Relaxed structures from a DFT study of the reaction Zr-O + NH3 → Zr-NH2 + H-O of one molecule with one Zr-O bond in amorphous ZrO2

They can include metastable forms, forms that only their symmetry keeps from distorting, and reference structures, such as a clean host or a free molecule. Many lattices were held, and may come from another functional. Learned potentials proposed many of the starting structures, and made any amorphous part.

A cell of the film with the gas or its products, at a minimum along the reaction's path (3 H, 1 N, 72 O and 36 Zr atoms), relaxed in r2SCAN+rVV10:
112
Lattice="10.9329 -0.1221 0.1613 -0.1143 11.279 0.0718 0.1602 0.0705 10.8612" pbc="T T T"
Zr 5.698 0.995 0.104
Zr 4.094 4.732 0.134
H 7.59 3.074 0.197
O 1.694 11.132 0.202
O 5.117 10.104 0.251
O 4.43 2.707 0.428
Zr 10.164 4.589 0.428
O 6.106 7.671 0.412
O 3.644 6.695 0.723
O 10.163 1.323 0.775
O 2.831 8.951 0.751
N 8.297 3.298 0.914
Zr 9.543 7.814 0.936
H 8.786 2.405 1.026
O 1.649 2.405 1.109
O 0.907 5.567 1.143
O 8.609 5.885 1.188
O 0.497 8.32 1.249
Zr 8.845 10.95 1.164
O 5.871 5.136 1.251
O 7.254 0.675 1.577
Zr 4.59 8.376 1.723
H 7.752 3.432 1.78
O 4.717 0.73 1.926
O 8.412 9.116 1.989
Zr 1.482 9.943 2.023
O 3.42 4.468 2.086
Zr 3.418 2.269 2.256
O 10.334 3.726 2.462
Zr 0.293 1.931 2.639
O 10.425 11.033 2.7
O 2.094 0.552 2.931
O 6.021 9.321 2.885
Zr 1.514 5.024 2.988
O 9.498 7.108 3.176
O 3.134 9.294 3.222
Zr 6.13 0.037 3.257
Zr 5.231 5.076 3.312
O 4.558 7.035 3.27
O 7.005 3.914 3.378
O 1.557 7.049 3.403
Zr 8.676 5.121 3.467
O 1.841 3.061 3.646
O 4.54 3.011 3.846
O 7.107 6.449 3.789
Zr 7.701 8.416 3.869
O 0.739 9.483 3.995
O 8.107 10.712 4.194
O 4.525 0.098 4.46
O 3.01 5.318 4.54
O 10.817 5.257 4.476
O 6.801 1.294 4.695
Zr 3.109 7.493 4.68
O 10.8 1.364 4.835
Zr 10.806 7.389 4.796
Zr 10.103 10.598 4.785
Zr 2.61 10.86 4.765
O 8.679 3.969 5.203
O 9.323 8.726 5.191
Zr 6.71 3.144 5.439
O 5.435 4.805 5.388
Zr 3.299 3.5 5.482
O 6.581 9.182 5.464
O 2.591 1.377 5.94
O 3.272 9.257 5.997
O 1.384 7.538 6.051
O 0.819 10.705 6.192
O 1.258 3.569 6.301
Zr 10.35 4.461 6.29
O 4.445 7.058 6.256
Zr 7.318 11.179 6.25
O 9.553 6.394 6.465
O 4.879 2.576 6.559
Zr 0.516 1.472 6.754
O 9.335 11.21 6.754
Zr 5.314 8.768 6.918
O 7.457 1.769 7.046
O 5.352 10.981 7.02
O 7.054 4.34 7.284
O 3.489 4.642 7.34
Zr 5.386 5.561 7.379
Zr 1.555 9.109 7.377
Zr 4.085 1.007 7.489
O 9.948 2.8 7.5
O 0.243 5.481 7.867
O 7.512 9.744 7.947
O 6.335 7.277 8.039
O 10.475 8.656 8.136
O 2.581 10.761 8.128
Zr 8.08 3.081 8.401
Zr 1.762 4.265 8.364
O 2.081 2.196 8.47
Zr 9.695 6.736 8.487
O 10.819 0.537 8.825
Zr 9.356 10.265 8.77
O 4.782 9.132 8.871
O 2.134 8.423 9.204
O 8.708 5.015 9.437
O 4.477 0.744 9.468
O 5.632 5.14 9.508
O 7.053 2.252 9.839
O 2.619 5.358 9.832
Zr 6.595 9.119 9.783
O 0.349 3.579 9.877
O 8.393 7.736 9.912
Zr 3.374 10.186 9.941
Zr 1.019 1.574 10.214
O 7.793 10.781 10.233
O 10.784 6.618 10.316
Zr 7.157 5.999 10.635
O 10.029 9.767 10.74
Zr 1.96 7.208 10.862

A cell of the film after the reaction (3 H, 1 N, 72 O and 36 Zr atoms), relaxed in r2SCAN+rVV10:
112
Lattice="10.9329 -0.1221 0.1613 -0.1143 11.279 0.0718 0.1602 0.0705 10.8612" pbc="T T T"
Zr 5.782 1.026 0.108
Zr 4.097 4.724 0.106
O 1.699 11.125 0.168
O 5.123 10.11 0.258
O 4.487 2.708 0.423
Zr 10.204 4.604 0.377
O 6.113 7.689 0.382
O 3.662 6.694 0.696
O 2.839 8.952 0.72
O 10.19 1.364 0.781
H 7.554 3.626 0.906
Zr 9.549 7.854 0.871
O 1.716 2.385 1.056
O 0.937 5.597 1.085
O 8.618 5.995 1.06
O 5.872 5.143 1.233
O 0.506 8.321 1.21
Zr 8.864 11.007 1.162
N 8.472 3.61 1.355
H 8.675 2.618 1.468
O 7.301 0.743 1.653
Zr 4.588 8.377 1.689
O 4.786 0.739 1.922
O 8.456 9.133 1.992
Zr 1.481 9.929 1.999
O 3.421 4.462 2.055
Zr 3.454 2.252 2.232
O 10.585 3.748 2.464
Zr 0.357 1.909 2.614
H 6.864 3.01 2.748
O 10.439 11.021 2.675
O 2.118 0.54 2.892
Zr 1.51 4.998 2.936
O 6.046 9.285 2.856
O 9.491 7.01 3.129
Zr 8.678 4.974 3.209
O 3.135 9.29 3.196
Zr 6.153 -0.013 3.276
Zr 5.14 5.118 3.325
O 4.553 7.066 3.267
O 6.856 3.745 3.378
O 1.555 7.026 3.378
O 1.887 3.033 3.63
O 7.097 6.314 3.618
O 4.508 3.003 3.847
Zr 7.695 8.318 3.814
O 0.742 9.467 3.969
O 8.094 10.694 4.196
O 4.529 0.08 4.434
O 10.863 5.216 4.481
O 3.07 5.306 4.49
O 6.804 1.289 4.724
Zr 3.079 7.498 4.668
Zr 2.606 10.854 4.742
O 10.809 1.337 4.799
Zr 10.784 7.329 4.75
Zr 10.094 10.569 4.754
O 8.638 3.941 5.053
O 9.311 8.681 5.112
O 5.527 4.821 5.37
O 6.601 9.115 5.442
Zr 3.256 3.47 5.452
Zr 6.701 3.105 5.551
O 2.593 1.361 5.916
O 1.364 7.538 6.026
O 3.266 9.253 5.974
Zr 10.267 4.438 6.236
O 4.428 7.046 6.238
O 0.822 10.699 6.166
O 1.216 3.545 6.267
Zr 7.32 11.157 6.256
O 9.521 6.378 6.433
O 4.852 2.595 6.565
Zr 0.505 1.468 6.717
O 9.337 11.194 6.726
Zr 5.317 8.745 6.896
O 5.335 10.949 6.971
O 7.404 1.721 7.158
O 7.089 4.304 7.321
O 3.467 4.658 7.272
Zr 5.386 5.545 7.353
Zr 1.555 9.111 7.35
Zr 4.094 0.991 7.479
O 9.907 2.775 7.458
O 0.213 5.457 7.813
O 7.508 9.76 7.946
O 6.337 7.249 8.007
O 10.475 8.67 8.101
O 2.593 10.776 8.118
Zr 1.753 4.275 8.312
O 2.098 2.206 8.449
Zr 9.699 6.74 8.447
Zr 8.113 3.064 8.497
O 10.818 0.545 8.795
Zr 9.361 10.271 8.757
O 4.799 9.136 8.857
O 2.157 8.439 9.167
O 4.564 0.751 9.441
O 8.72 5.018 9.433
O 5.62 5.127 9.475
O 0.352 3.578 9.828
O 2.634 5.361 9.781
O 8.397 7.789 9.848
Zr 6.596 9.161 9.781
Zr 3.397 10.207 9.928
O 7.22 2.362 10.069
Zr 1.03 1.582 10.189
O 10.814 6.65 10.247
O 7.767 10.847 10.242
Zr 7.143 6.03 10.588
O 10.026 9.819 10.711
Zr 1.976 7.216 10.816

A cell of the film with the gas or its products, at a minimum along the reaction's path (3 H, 1 N, 72 O and 36 Zr atoms), relaxed in r2SCAN+rVV10:
112
Lattice="10.8604 0.1515 -0.11 0.1508 10.7587 0.045 -0.1126 0.0447 11.4632" pbc="T T T"
O 4.842 6.326 -0.003
O 1.912 2.75 0.068
O 10.14 8.826 0.161
O 10.01 3.058 0.331
Zr 8.136 9.286 0.273
O 0.113 0.551 0.355
Zr 10.318 5.074 0.41
Zr 6.897 5.792 0.507
Zr 3.567 7.737 0.776
H 2.525 3.963 1.023
H 3.597 5.188 1.076
O 6.723 10.527 1.112
O 6.074 3.838 1.16
O 7.699 7.607 1.261
Zr 4.715 10.733 1.359
O 1.765 9.066 1.525
Zr 0.871 1.896 1.619
N 2.84 4.748 1.613
O 10.691 6.74 1.75
O 8.569 4.947 1.753
O 9.064 10.292 1.879
O 2.768 0.929 2.032
O 0.373 4 2.327
Zr 10.626 8.926 2.305
H 3.378 4.307 2.393
O 4.448 8.939 2.433
O 6.189 6.105 2.643
O 3.057 7.004 2.66
Zr 7.441 0.433 2.933
O 5.379 1.143 2.892
O 10.223 1.764 2.93
O 7.663 2.49 2.993
Zr 1.362 5.81 3.1
Zr 8.478 6.566 3.085
Zr 6.155 3.918 3.231
Zr 9.44 3.586 3.365
O 4.247 3.582 3.642
O 9.218 8.348 3.598
Zr 2.53 8.979 3.588
O 0.793 10.188 3.733
Zr 3.577 1.683 3.783
O 6.7 9.478 3.806
O 0.98 7.674 3.931
Zr 5.441 7.706 4.032
O 1.679 2.392 4.165
O 7.84 4.804 4.176
O 10.194 5.619 4.151
O 3.625 10.482 4.579
O 8.822 10.864 4.703
Zr 10.588 0.903 4.849
O 7.37 7.149 4.76
O 1.883 5.261 5.059
O 3.59 7.973 5.094
O 9.679 2.82 5.238
O 5.172 6.037 5.263
Zr 8.055 9.034 5.355
O 6.271 3.505 5.499
O 3.726 1.902 5.896
Zr 2.084 3.322 5.968
Zr 7.023 5.411 6.001
Zr 10.777 6.205 6.05
O 9.752 7.966 6.133
O 5.912 8.83 6.131
Zr 3.43 6.395 6.419
Zr 4.623 10.434 6.357
O 6.036 0.947 6.614
O 0.791 1.758 6.573
O 10.914 10.331 6.671
O 3.666 4.339 6.839
O 9.031 5.035 6.792
Zr 5.208 2.888 7.029
O 1.546 6.919 7.127
O 0.725 4.326 7.226
Zr 9.919 3.205 7.316
O 7.52 6.938 7.403
O 8.068 9.646 7.376
O 3.06 10.386 7.62
O 8.747 1.624 7.876
O 6.199 4.688 7.856
Zr 9.994 8.979 7.919
O 4.587 7.117 7.989
Zr 1.099 0.417 8.147
Zr 6.372 8.285 8.307
Zr 7.197 0.562 8.484
O 2.915 2.035 8.546
O 5.406 10.1 8.499
O 10.057 6.92 8.554
O 5.653 1.94 8.899
Zr 8.243 5.618 8.957
O 0.956 8.748 8.998
O 0.372 2.266 9.061
O 2.83 5.474 9.096
O 9.114 3.83 9.163
Zr 1.222 6.678 9.252
Zr 4.898 5.558 9.43
O 10.311 10.698 9.385
Zr 3.872 0.418 9.513
Zr 2.146 3.519 9.771
O 6.563 6.92 9.815
O 7.574 9.497 9.772
O 1.978 0.122 10.046
Zr 9.67 1.881 10.217
O 4.235 3.772 10.206
O 6.721 4.552 10.297
O 7.657 1.478 10.441
O 0.641 5.043 10.412
Zr 5.969 2.756 10.885
O 8.725 6.054 10.896
O 1.925 7.565 10.972
Zr 0.868 9.55 10.983
O 4.523 1.338 11.23
O 4.124 9.486 11.253

A cell of the film after the reaction (3 H, 1 N, 72 O and 36 Zr atoms), relaxed in r2SCAN+rVV10:
112
Lattice="10.8604 0.1515 -0.11 0.1508 10.7587 0.045 -0.1126 0.0447 11.4632" pbc="T T T"
O 4.847 6.123 0.002
O 1.999 2.892 0.133
O 10.169 8.86 0.207
O 10.07 3.083 0.32
Zr 8.142 9.278 0.292
O 0.189 0.571 0.372
H 4.336 5.386 0.407
Zr 10.387 5.107 0.463
Zr 7.008 5.723 0.462
H 2.255 4.776 0.649
Zr 3.372 7.583 1.018
O 6.125 3.808 1.098
O 7.735 7.567 1.236
O 6.671 10.421 1.151
N 2.584 5.44 1.349
Zr 4.645 10.619 1.322
Zr 0.92 1.971 1.609
O 8.596 4.919 1.735
O 1.777 8.902 1.665
H 3.231 4.868 1.924
O 10.606 6.762 1.856
O 9.037 10.309 1.903
O 2.735 0.914 2.01
O 0.382 4.029 2.365
Zr 10.606 8.941 2.362
O 6.201 6.073 2.596
O 4.365 8.928 2.552
Zr 7.361 0.403 2.948
O 5.352 1.149 2.852
O 10.293 1.77 2.954
O 7.68 2.456 2.971
Zr 8.503 6.552 3.08
O 3.242 6.954 3.108
Zr 6.147 3.902 3.166
Zr 1.347 5.825 3.224
Zr 9.449 3.558 3.381
O 4.203 3.669 3.383
O 9.172 8.357 3.619
Zr 3.565 1.784 3.71
Zr 2.522 8.989 3.756
O 0.759 10.159 3.789
O 6.609 9.47 3.872
Zr 5.379 7.627 4.002
O 0.954 7.653 4.039
O 1.703 2.506 4.197
O 7.845 4.792 4.15
O 10.204 5.586 4.217
O 3.537 10.598 4.583
O 7.341 7.119 4.736
O 8.774 10.847 4.72
Zr 10.525 0.879 4.867
O 1.894 5.254 5.174
O 9.622 2.785 5.255
O 5.123 6.033 5.275
O 3.652 8.191 5.346
O 6.219 3.504 5.401
Zr 8.015 9.004 5.374
O 3.745 2.006 5.815
Zr 2.104 3.297 6.049
Zr 7.025 5.397 5.961
Zr 10.772 6.185 6.126
O 9.734 7.94 6.143
O 5.982 8.761 6.22
Zr 4.608 10.285 6.274
Zr 3.411 6.406 6.44
O 5.985 0.867 6.58
O 0.757 1.736 6.578
O 10.906 10.302 6.683
O 9.019 4.995 6.8
Zr 5.232 2.839 6.959
O 3.71 4.366 6.96
O 1.55 6.923 7.181
Zr 9.92 3.163 7.321
O 0.718 4.302 7.31
O 7.513 6.889 7.421
O 8.085 9.619 7.399
O 3.066 10.42 7.567
O 6.261 4.614 7.806
O 8.746 1.568 7.866
Zr 9.994 8.948 7.921
O 4.593 7.07 8.004
Zr 1.085 0.387 8.151
Zr 6.373 8.246 8.342
O 2.886 2.083 8.445
Zr 7.199 0.513 8.479
O 10.078 6.889 8.529
O 5.399 10.054 8.522
O 5.666 1.916 8.856
Zr 8.269 5.559 8.937
O 0.962 8.764 9.005
O 0.386 2.223 9.097
O 9.116 3.765 9.151
O 2.844 5.479 9.209
Zr 4.947 5.437 9.304
Zr 1.239 6.689 9.295
Zr 3.884 0.517 9.364
O 10.334 10.687 9.426
Zr 2.124 3.537 9.78
O 6.53 6.834 9.842
O 7.59 9.44 9.783
O 2.051 0.106 10.036
Zr 9.68 1.861 10.246
O 4.257 3.704 10.175
O 6.766 4.471 10.249
O 7.66 1.416 10.45
O 0.602 5.029 10.381
Zr 5.974 2.689 10.875
O 8.775 6.008 10.874
O 1.84 7.59 11.015
Zr 0.899 9.555 10.993
O 4.563 1.211 11.168
O 4.08 9.23 11.428

A cell of the film with the gas or its products, at a minimum along the reaction's path (3 H, 1 N, 72 O and 36 Zr atoms), relaxed in r2SCAN+rVV10:
112
Lattice="10.8604 0.1515 -0.11 0.1508 10.7587 0.045 -0.1126 0.0447 11.4632" pbc="T T T"
O 1.935 2.799 0.146
O 10.142 8.858 0.206
Zr 8.118 9.276 0.297
O 0.143 0.543 0.423
O 10.028 3.063 0.393
H 3.743 4.583 0.413
Zr 10.303 5.086 0.464
Zr 6.913 5.78 0.511
Zr 3.48 7.44 0.902
H 2.302 4.479 1.065
N 3.15 5.054 1.107
O 6.077 3.829 1.169
O 6.64 10.398 1.169
O 7.72 7.584 1.281
Zr 4.625 10.582 1.375
O 1.715 8.984 1.639
Zr 0.898 1.916 1.655
O 8.573 4.925 1.797
O 10.572 6.771 1.861
O 9.013 10.332 1.894
H 3.591 4.792 2
O 2.732 0.876 2.065
O 0.454 4.077 2.36
Zr 10.564 8.97 2.354
O 4.378 8.772 2.488
O 6.154 6.094 2.656
O 2.891 6.873 2.818
O 5.342 1.132 2.891
Zr 7.36 0.413 2.962
O 10.237 1.795 2.97
O 7.641 2.474 3.024
Zr 8.457 6.568 3.112
Zr 6.105 3.912 3.234
Zr 1.19 5.856 3.309
Zr 9.401 3.572 3.402
O 4.166 3.618 3.517
O 9.149 8.375 3.634
Zr 2.467 8.942 3.669
Zr 3.563 1.709 3.774
O 0.756 10.198 3.785
O 6.639 9.476 3.864
O 0.866 7.708 4.084
Zr 5.414 7.703 4.103
O 1.66 2.393 4.224
O 7.8 4.792 4.195
O 10.138 5.615 4.266
O 3.605 10.469 4.58
O 8.782 10.866 4.729
O 7.343 7.139 4.788
Zr 10.546 0.905 4.885
O 1.825 5.248 5.189
O 3.554 7.967 5.171
O 9.639 2.814 5.279
O 5.136 6.02 5.307
Zr 8.033 9.028 5.393
O 6.192 3.485 5.486
O 3.711 1.899 5.897
Zr 2.055 3.289 6.038
Zr 6.991 5.388 6.011
Zr 10.719 6.201 6.207
O 9.728 7.975 6.181
O 5.883 8.81 6.168
Zr 4.58 10.415 6.371
Zr 3.397 6.368 6.477
O 0.747 1.74 6.623
O 5.999 0.917 6.654
O 10.886 10.31 6.73
O 3.648 4.316 6.902
O 8.991 4.984 6.852
Zr 5.189 2.859 7.056
O 1.531 6.909 7.21
O 0.703 4.293 7.335
Zr 9.893 3.167 7.375
O 7.507 6.911 7.388
O 8.047 9.627 7.415
O 3.031 10.375 7.647
O 8.722 1.581 7.907
O 6.201 4.647 7.871
O 4.581 7.085 8.026
Zr 9.981 8.98 7.98
Zr 1.071 0.404 8.2
Zr 6.37 8.261 8.313
Zr 7.173 0.535 8.531
O 10.063 6.866 8.52
O 5.379 10.065 8.546
O 2.906 2.027 8.574
O 5.641 1.92 8.94
Zr 8.229 5.576 8.962
O 0.355 2.24 9.127
O 0.94 8.714 9.09
O 9.088 3.776 9.215
O 2.83 5.458 9.181
Zr 1.208 6.647 9.32
Zr 4.922 5.532 9.444
O 10.308 10.687 9.442
Zr 3.849 0.388 9.549
Zr 2.117 3.499 9.815
O 6.635 6.872 9.771
O 7.565 9.469 9.797
O 1.945 0.143 10.08
Zr 9.665 1.852 10.293
O 4.236 3.75 10.261
O 6.72 4.513 10.316
O 0.6 5.008 10.443
O 7.648 1.43 10.507
Zr 5.955 2.713 10.928
O 8.733 6.03 10.91
O 1.838 7.487 11.083
Zr 0.926 9.521 11.072
O 4.538 1.248 11.273
O 3.932 9.398 11.331
O 4.868 6.457 11.399

A cell of the film with the gas or its products, at a minimum along the reaction's path (3 H, 1 N, 72 O and 36 Zr atoms), relaxed in r2SCAN+rVV10:
112
Lattice="10.8604 0.1515 -0.11 0.1508 10.7587 0.045 -0.1126 0.0447 11.4632" pbc="T T T"
O 4.865 6.313 0.007
O 1.925 2.682 0.121
O 10.137 8.776 0.188
Zr 8.129 9.25 0.307
O 0.105 0.496 0.385
O 10.012 3.006 0.365
Zr 10.297 5.026 0.452
Zr 6.893 5.753 0.532
H 2.586 5.328 0.563
Zr 3.601 7.714 0.805
H 2.653 3.847 1.148
O 6.062 3.806 1.184
O 6.727 10.506 1.15
O 7.694 7.568 1.29
N 2.74 4.83 1.447
Zr 4.719 10.713 1.403
O 1.772 9.016 1.549
Zr 0.851 1.843 1.656
H 3.71 4.979 1.717
O 8.559 4.908 1.783
O 10.706 6.683 1.777
O 9.066 10.241 1.911
O 2.758 0.886 2.066
Zr 10.626 8.87 2.331
O 0.36 3.944 2.376
O 4.448 8.908 2.467
O 6.169 6.068 2.666
O 3.072 6.947 2.687
O 5.369 1.121 2.938
Zr 7.458 0.406 2.968
O 10.182 1.714 2.954
O 7.634 2.463 3.019
Zr 1.368 5.747 3.144
Zr 8.464 6.523 3.12
Zr 6.096 3.885 3.259
Zr 9.411 3.542 3.401
O 4.164 3.579 3.58
O 9.216 8.299 3.625
Zr 2.528 8.94 3.614
O 0.787 10.14 3.745
Zr 3.558 1.68 3.799
O 6.701 9.45 3.835
O 0.986 7.621 3.95
Zr 5.433 7.673 4.066
O 1.621 2.284 4.233
O 7.811 4.762 4.202
O 10.175 5.578 4.188
O 3.61 10.453 4.602
O 8.834 10.823 4.734
O 7.358 7.112 4.787
Zr 10.619 0.881 4.867
O 1.859 5.204 5.102
O 3.584 7.942 5.13
O 9.671 2.777 5.272
O 5.157 5.996 5.284
Zr 8.056 9.001 5.377
O 6.212 3.466 5.505
O 3.715 1.878 5.916
Zr 2.068 3.277 6.016
Zr 7.005 5.365 6.022
Zr 10.76 6.153 6.093
O 9.754 7.925 6.153
O 5.909 8.791 6.153
Zr 4.612 10.394 6.373
Zr 3.423 6.355 6.451
O 6.025 0.907 6.644
O 0.774 1.725 6.628
O 9.016 4.979 6.82
O 0.078 10.135 6.806
O 3.651 4.3 6.88
Zr 5.193 2.843 7.066
O 1.542 6.869 7.162
O 0.714 4.284 7.278
Zr 9.911 3.155 7.353
O 7.513 6.886 7.417
O 8.074 9.594 7.409
O 3.06 10.348 7.65
O 8.746 1.573 7.914
O 6.196 4.633 7.879
Zr 10.014 8.939 7.93
O 4.584 7.069 8.014
Zr 1.104 0.382 8.189
Zr 6.375 8.24 8.325
Zr 7.191 0.513 8.516
O 5.402 10.048 8.521
O 2.912 1.988 8.579
O 10.059 6.862 8.563
O 5.646 1.884 8.935
Zr 8.239 5.572 8.979
O 0.958 8.686 9.042
O 0.374 2.224 9.111
O 2.828 5.422 9.147
O 9.112 3.784 9.199
Zr 1.218 6.623 9.285
O 10.322 10.65 9.409
Zr 3.881 0.362 9.549
Zr 4.898 5.515 9.46
Zr 2.149 3.459 9.823
O 6.578 6.872 9.824
O 7.557 9.462 9.808
O 2.135 10.825 10.127
O 4.241 3.724 10.229
Zr 9.668 1.828 10.251
O 6.719 4.509 10.324
O 7.655 1.432 10.472
O 0.652 4.999 10.474
Zr 5.971 2.713 10.917
O 8.724 6.01 10.922
O 1.952 7.504 11.007
Zr 0.87 9.496 11.018
O 4.518 1.303 11.265
O 4.145 9.46 11.286

A cell of the film with the gas or its products, at a minimum along the reaction's path (3 H, 1 N, 72 O and 36 Zr atoms), relaxed in r2SCAN+rVV10:
112
Lattice="10.8604 0.1515 -0.11 0.1508 10.7587 0.045 -0.1126 0.0447 11.4632" pbc="T T T"
O 4.956 6.318 0.007
O 1.924 2.82 0.203
O 10.221 8.747 0.284
Zr 8.168 9.251 0.312
O 9.992 2.887 0.429
Zr 10.342 4.84 0.403
O 0.235 0.429 0.512
H 2.128 5.02 0.473
Zr 6.957 5.733 0.515
H 10.525 7.348 0.882
Zr 3.514 7.427 0.965
O 6.144 3.783 1.166
O 6.688 10.367 1.163
N 2.541 5.456 1.292
O 7.759 7.552 1.263
Zr 4.669 10.598 1.352
H 3.259 4.795 1.619
Zr 0.957 1.879 1.725
O 10.629 6.707 1.664
O 1.798 8.859 1.665
O 8.608 4.885 1.797
O 9.052 10.349 1.883
O 2.779 0.834 2.076
O 0.382 3.993 2.376
Zr 10.654 9.125 2.449
O 4.436 8.831 2.465
O 6.224 6.059 2.657
O 5.391 1.138 2.856
Zr 7.383 0.385 2.969
O 10.262 1.734 3.01
O 7.678 2.437 3.045
Zr 8.481 6.535 3.105
O 3.3 6.88 3.082
Zr 6.14 3.878 3.224
Zr 1.408 5.801 3.185
Zr 9.436 3.545 3.404
O 4.204 3.608 3.5
O 9.222 8.336 3.588
Zr 2.599 8.925 3.705
Zr 3.625 1.702 3.775
O 0.866 10.197 3.837
O 0.97 7.647 3.928
O 6.666 9.438 3.867
Zr 5.406 7.604 4.061
O 1.704 2.378 4.162
O 7.844 4.758 4.212
O 10.205 5.625 4.157
O 3.692 10.481 4.571
O 8.826 10.812 4.729
O 7.369 7.097 4.774
Zr 10.562 0.903 4.93
O 1.873 5.227 5.119
O 9.684 2.796 5.304
O 5.149 6.007 5.33
O 3.617 8.075 5.332
Zr 8.048 8.98 5.392
O 6.207 3.461 5.495
O 3.719 1.898 5.888
Zr 2.094 3.284 5.989
Zr 7.018 5.347 6.027
Zr 10.772 6.143 6.101
O 9.77 7.92 6.159
O 5.976 8.761 6.205
Zr 4.63 10.314 6.363
Zr 3.441 6.366 6.523
O 6.014 0.871 6.641
O 0.809 1.723 6.622
O 10.924 10.296 6.725
O 3.661 4.297 6.885
O 9.036 4.964 6.852
Zr 5.192 2.825 7.066
O 1.541 6.872 7.175
O 0.73 4.28 7.267
Zr 9.949 3.153 7.398
O 7.542 6.866 7.417
O 8.104 9.59 7.418
O 3.084 10.339 7.657
O 8.795 1.537 7.931
O 6.205 4.619 7.875
Zr 10.028 8.925 7.957
O 4.618 7.07 8.066
Zr 1.132 0.371 8.188
Zr 6.422 8.222 8.346
Zr 7.21 0.501 8.512
O 2.959 1.983 8.601
O 10.075 6.874 8.588
O 5.436 10.02 8.55
O 5.692 1.884 8.927
Zr 8.274 5.552 8.987
O 0.992 8.709 9.042
O 0.4 2.201 9.134
O 2.859 5.417 9.148
O 9.146 3.747 9.245
Zr 1.246 6.628 9.297
Zr 4.934 5.506 9.493
O 10.339 10.614 9.497
Zr 3.896 0.312 9.565
O 6.662 6.841 9.83
O 7.616 9.434 9.814
Zr 2.2 3.449 9.855
O 1.967 0.131 10.078
Zr 9.706 1.745 10.272
O 4.275 3.714 10.255
O 6.756 4.483 10.311
O 0.639 4.966 10.397
O 7.686 1.381 10.489
Zr 5.997 2.686 10.917
O 8.797 5.951 10.936
O 1.929 7.521 11.004
Zr 1.006 9.483 11.058
O 4.561 1.258 11.256
O 3.982 9.439 11.276

A cell of the film after the reaction (3 H, 1 N, 72 O and 36 Zr atoms), relaxed in r2SCAN+rVV10:
112
Lattice="10.8604 0.1515 -0.11 0.1508 10.7587 0.045 -0.1126 0.0447 11.4632" pbc="T T T"
O 4.895 6.304 -0.019
O 1.906 2.814 0.084
O 3.512 9.217 0.098
Zr 8.228 9.174 0.226
O 10.028 2.83 0.358
Zr 10.294 4.854 0.374
O 10.257 8.828 0.408
Zr 6.911 5.733 0.506
H 2.32 4.569 0.714
O 0.423 0.249 0.79
O 6.127 3.766 1.141
Zr 3.432 7.252 1.082
O 6.532 10.046 1.065
H 10.739 7.396 1.176
O 7.823 7.492 1.233
Zr 4.569 10.462 1.323
N 2.624 5.201 1.451
O 8.849 10.686 1.529
Zr 1.035 1.962 1.67
O 10.73 6.541 1.702
O 8.609 4.87 1.767
H 3.422 4.707 1.882
O 2.786 0.931 2.03
O 1.604 8.799 1.965
Zr 10.598 9.941 2.323
O 0.335 3.885 2.365
O 4.397 8.704 2.505
O 6.157 6.07 2.604
O 5.341 1.033 2.724
Zr 7.254 0.358 2.844
O 10.362 1.507 2.994
O 7.671 2.419 2.998
Zr 8.734 6.619 3.01
Zr 6.208 3.974 3.197
O 3.156 6.798 3.154
Zr 1.421 5.603 3.3
O 9.412 8.513 3.316
Zr 9.424 3.456 3.373
O 4.311 3.577 3.475
Zr 3.617 1.718 3.746
O 6.682 9.432 3.828
Zr 2.426 8.746 3.882
Zr 5.491 7.651 4.022
O 7.955 4.827 4.127
O 1.774 2.453 4.226
O 10.303 5.539 4.16
O 0.858 10.076 4.185
O 3.635 10.468 4.499
O 1.09 7.317 4.553
O 8.789 10.841 4.587
O 7.53 7.162 4.658
Zr 10.501 0.852 5.07
O 2.084 5.06 5.204
O 9.648 2.784 5.269
O 5.265 6.02 5.284
Zr 8.136 9.029 5.346
O 6.382 3.507 5.402
O 3.756 8.112 5.372
O 3.841 1.905 5.841
Zr 7.167 5.429 5.947
Zr 0.067 6.221 6.137
Zr 2.186 3.193 6.159
O 9.775 8.005 6.235
O 6.016 8.785 6.161
Zr 4.583 10.296 6.241
Zr 3.476 6.329 6.408
O 6.006 0.854 6.603
O 0.751 1.72 6.64
O 9.101 5.063 6.822
Zr 5.35 2.904 6.935
O 10.732 10.35 6.871
O 3.81 4.314 7.013
Zr 9.963 3.264 7.334
O 0.79 4.307 7.328
O 1.657 6.887 7.259
O 8.049 9.723 7.291
O 7.585 6.96 7.381
O 3.074 10.426 7.582
O 6.369 4.663 7.807
O 8.704 1.652 7.884
O 4.623 7.023 8.008
Zr 9.797 8.987 8.223
Zr 1.008 0.377 8.25
O 2.785 2.143 8.346
Zr 6.354 8.223 8.265
Zr 7.152 0.539 8.406
O 10.014 6.962 8.695
O 5.452 10.045 8.68
O 5.605 1.967 8.824
Zr 8.206 5.585 8.945
O 0.323 2.242 9.105
O 9.082 3.781 9.195
O 0.928 8.77 9.159
Zr 3.867 0.628 9.275
O 2.818 5.482 9.282
Zr 4.891 5.482 9.447
Zr 1.182 6.689 9.351
O 7.963 9.269 9.627
O 10.3 10.764 9.554
Zr 2.069 3.552 9.746
O 6.592 6.86 9.792
O 2.037 0.215 10.042
Zr 9.514 1.873 10.137
O 4.181 3.645 10.209
O 6.667 4.475 10.279
O 0.537 4.953 10.337
O 7.528 1.38 10.402
Zr 5.868 2.684 10.912
O 8.726 5.914 10.91
O 4.581 1.059 11.147
O 1.734 7.366 11.195
Zr 1.256 9.459 11.184
